Relaxed structures: P63/mmc V2AlC(0001) on P42/mnm MoO2(101)

4 cells of V2AlC(0001) on 1 of MoO2(101), with [1-100] along [010]; the film is strained by −1.5% and −2.6% in the plane and +1.2% along its normal. The learned potential PET-MAD placed the film on the substrate, for up to three pairs of terminations. DFT then relaxed up to 6 Å on each side of the interface, with the rest of the substrate held and the rest of the film rigid, and the same atoms of each slab alone.

The interface (8 Al, 8 C, 10 Mo, 20 O and 16 V atoms), relaxed in r2SCAN+rVV10:
62
Lattice="4.912 0 0 0 5.6079 0 0 0 38.4" pbc="T T F"
O 1.121 1.42 7.43
O 1.338 4.228 7.431
Mo 2.301 2.648 8.168
Mo 0.161 5.453 8.168
O 3.556 1.129 8.629
O 3.813 3.932 8.627
O 1.081 0.258 9.782
O 1.376 3.062 9.779
Mo 2.52 1.494 10.342
Mo 4.85 4.297 10.338
O 3.924 2.633 11.099
O 3.447 5.438 11.1
O 1.475 1.468 12.129
O 0.985 4.268 12.13
Mo 0 2.611 12.874
Mo 2.456 5.415 12.874
O 3.553 3.856 13.442
O 3.82 1.055 13.453
O 1.362 0.204 14.5
O 1.082 3.007 14.515
Mo 4.846 1.467 15.086
Mo 2.521 4.287 15.066
O 3.452 2.631 15.901
O 3.895 5.43 15.882
O 1.54 4.272 16.827
O 0.93 1.376 16.86
Mo 2.149 2.602 17.666
Mo 0.162 5.305 17.759
O 3.606 1.168 18.532
O 3.647 3.97 18.549
V 0.343 1.107 19.834
V 2.818 2.527 19.914
V 0.355 3.96 19.856
V 2.821 5.348 19.855
C 1.986 1.133 21.036
C 4.469 2.537 21.04
C 1.992 3.945 21.04
C 4.449 5.343 21.042
V 1.179 5.344 22.137
V 3.635 1.134 22.167
V 1.186 2.537 22.154
V 3.632 3.947 22.16
Al 0.348 1.139 24.336
Al 2.804 2.541 24.336
Al 0.348 3.943 24.336
Al 2.804 5.345 24.336
V 3.629 1.14 26.498
V 1.173 2.542 26.498
V 3.629 3.944 26.498
V 1.173 5.346 26.498
C 1.994 1.14 27.654
C 4.449 2.542 27.654
C 1.994 3.944 27.654
C 4.449 5.346 27.654
V 0.36 1.139 28.794
V 2.816 2.541 28.794
V 0.36 3.943 28.794
V 2.816 5.345 28.794
Al 3.644 1.141 31.005
Al 1.188 2.543 31.005
Al 3.644 3.945 31.005
Al 1.188 5.347 31.005

The strained slab of P63/mmc V2AlC(0001) alone (8 Al, 8 C and 16 V atoms), relaxed in r2SCAN+rVV10:
32
Lattice="4.912 0 0 0 5.6079 0 0 0 25.6" pbc="T T F"
V 0.263 1.099 7.25
V 2.72 2.501 7.25
V 0.264 3.903 7.25
V 2.72 5.305 7.25
C 1.897 1.099 8.327
C 4.353 2.501 8.327
C 1.897 3.903 8.327
C 4.353 5.305 8.327
V 3.533 1.099 9.496
V 1.077 2.501 9.496
V 3.533 3.903 9.496
V 1.077 5.305 9.496
Al 0.249 1.099 11.68
Al 2.705 2.502 11.68
Al 0.249 3.904 11.68
Al 2.705 5.306 11.68
V 3.529 1.1 13.841
V 1.073 2.502 13.841
V 3.529 3.904 13.841
V 1.073 5.306 13.841
C 1.894 1.1 14.998
C 4.35 2.502 14.998
C 1.894 3.904 14.998
C 4.35 5.306 14.998
V 0.26 1.1 16.138
V 2.716 2.502 16.138
V 0.26 3.904 16.138
V 2.716 5.306 16.138
Al 3.544 1.102 18.349
Al 1.088 2.504 18.349
Al 3.544 3.906 18.349
Al 1.088 5.308 18.349
